Relaxed structures: Ge/ZnS0.5Se0.25Te0.25 on Ge(110)

Each layer is strained to the substrate's lattice, and an alloy is one quasirandom cell.

Bulk ZnS0.5Se0.25Te0.25, strained in its (110) plane (8 S, 4 Se, 4 Te and 16 Zn atoms), relaxed in r2SCAN+rVV10:
32
Lattice="7.9903 0 0 0 11.3 0 0 0 7.9178" pbc="T T T"
Zn 3.803 11.199 0.907
S 1.965 4.306 0.995
S 6.033 4.315 0.997
Zn 0.028 5.647 0.989
Zn 3.974 5.56 1.049
S 1.94 9.821 0.996
Te 6.014 9.839 0.989
Zn 0.157 0.052 1.056
Zn 6.167 2.833 2.809
S 0.086 1.485 2.928
Te 3.951 1.479 2.942
S 0.062 7.011 2.933
S 3.916 7 2.925
Zn 1.988 8.416 2.892
Zn 1.868 3.021 2.967
Zn 5.977 8.166 2.957
Zn 0.091 0.14 4.872
S 1.954 4.307 4.945
Te 6.018 4.299 4.947
Zn 3.824 5.699 4.876
Se 1.96 9.832 4.942
Te 6.033 9.826 4.941
Zn 0.15 5.787 4.951
Zn 3.91 11.293 5.056
Zn 1.983 3.009 6.935
Zn 6.085 8.196 6.931
Se 0.068 1.474 6.959
Se 3.932 1.494 6.976
S 0.087 6.994 6.966
Se 3.929 7.005 6.96
Zn 1.919 8.467 7.001
Zn 6.01 2.828 7.093

A superlattice of the two layers (64 Ge, 16 S, 8 Se, 8 Te and 32 Zn atoms), relaxed in r2SCAN:
128
Lattice="7.9903 0 0 0 11.3 0 0 0 31.8161" pbc="T T T"
Ge 2.009 4.291 0.935
Ge 6.007 4.28 0.955
Ge 1.999 9.922 0.955
Ge 6.01 9.917 0.974
Ge 0.017 0.027 1.1
Ge 3.998 0.011 1.114
Ge 0.018 5.693 1.069
Ge 4.003 5.675 1.101
Ge 0.006 1.584 2.997
Ge 4.014 1.577 2.999
Ge 2.009 2.983 2.998
Ge 6.006 3.006 3.033
Ge 0.006 7.236 2.989
Ge 4.015 7.236 2.999
Ge 2.009 8.637 3.026
Ge 6.008 8.659 3.051
Ge 0.014 0.152 4.997
Ge 4.007 0.156 4.998
Ge 2.012 4.382 5.003
Ge 6.004 4.387 5.038
Ge 0.014 5.793 4.978
Ge 4.007 5.799 4.99
Ge 2.012 10.039 5.026
Ge 6.005 10.045 5.043
Ge 0.016 1.569 6.998
Ge 4.004 1.57 6.992
Ge 2.01 2.985 7.012
Ge 6.005 2.977 7.032
Ge 0.016 7.21 6.979
Ge 4.004 7.211 6.992
Ge 2.009 8.626 7.022
Ge 6.006 8.618 7.013
Ge 0.01 0.15 8.994
Ge 4.005 0.144 8.975
Ge 2.007 4.393 9.016
Ge 6.006 4.393 9.028
Ge 0.012 5.808 8.986
Ge 4.005 5.804 8.996
Ge 2.006 10.035 9.024
Ge 6.005 10.038 8.991
Ge 0.004 1.553 10.998
Ge 4.007 1.556 10.963
Ge 2.006 2.956 11.004
Ge 6 2.971 11.024
Ge 0.004 7.218 10.983
Ge 4.009 7.222 10.988
Ge 2.005 8.629 11.034
Ge 6.003 8.642 10.985
Ge 0.006 0.182 13.024
Ge 3.999 0.196 12.98
Ge 2.007 4.401 12.983
Ge 5.993 4.392 13.027
Ge 0.013 5.794 12.966
Ge 3.991 5.809 12.979
Ge 2.007 10.068 13.034
Ge 5.993 10.067 12.97
Ge 5.999 8.432 14.778
Ge 1.995 2.919 14.937
Ge 1.991 8.493 14.928
Ge 5.994 2.873 14.972
Ge 0.005 7.066 15.035
Ge 0.027 1.487 15.102
Ge 3.968 1.476 15.062
Ge 3.991 7.067 15.063
Zn 3.796 11.167 16.821
Zn 0.005 5.594 16.938
Zn 3.972 5.555 16.948
Zn 0.178 0.026 16.997
S 1.964 4.194 16.971
S 6.013 4.172 16.958
S 1.957 9.712 16.982
Te 6.009 9.766 17.013
Zn 6.146 2.662 18.769
Te 3.927 1.335 18.946
Zn 1.855 2.877 18.95
S 3.899 6.851 18.938
Zn 5.968 7.979 18.915
Zn 1.978 8.254 18.872
S 0.077 1.349 18.958
S 0.059 6.857 18.958
Zn 0.083 0 20.878
S 1.939 4.166 20.926
Te 6.001 4.162 20.89
Zn 3.804 5.555 20.876
Se 1.947 9.692 20.907
Te 6.021 9.69 20.876
Zn 0.137 5.641 20.957
Zn 3.895 11.148 21.048
Se 0.046 1.34 22.945
Zn 1.969 2.864 22.905
Se 3.924 6.877 22.936
Zn 6.076 8.078 22.884
Se 3.913 1.348 22.965
Zn 5.982 2.689 23.031
S 0.07 6.862 22.952
Zn 1.909 8.326 22.96
Zn 3.795 11.065 24.821
S 1.957 4.169 24.866
S 6.016 4.172 24.851
Zn 3.967 5.423 24.925
Zn 0.013 5.498 24.874
S 1.931 9.687 24.861
Te 6.003 9.699 24.882
Zn 0.144 11.212 24.945
Zn 6.147 2.698 26.662
Zn 1.975 8.254 26.729
S 0.07 1.353 26.806
Zn 1.858 2.886 26.829
S 0.051 6.859 26.813
S 3.908 6.853 26.804
Zn 5.968 8.011 26.844
Te 3.938 1.338 26.866
Zn 0.084 11.255 28.708
S 1.946 4.18 28.788
Te 6.019 4.164 28.787
Zn 3.83 5.549 28.757
Zn 0.138 5.654 28.848
Se 1.945 9.659 28.752
Te 6.038 9.655 28.837
Zn 3.903 11.077 28.938
Se 0.05 1.333 30.777
Se 3.957 1.331 30.839
Zn 1.991 2.91 30.801
Se 3.964 6.976 30.804
S 0.048 6.948 30.86
Zn 1.919 8.431 30.905
Zn 6.007 2.727 30.956
Zn 6.086 8.3 31.037
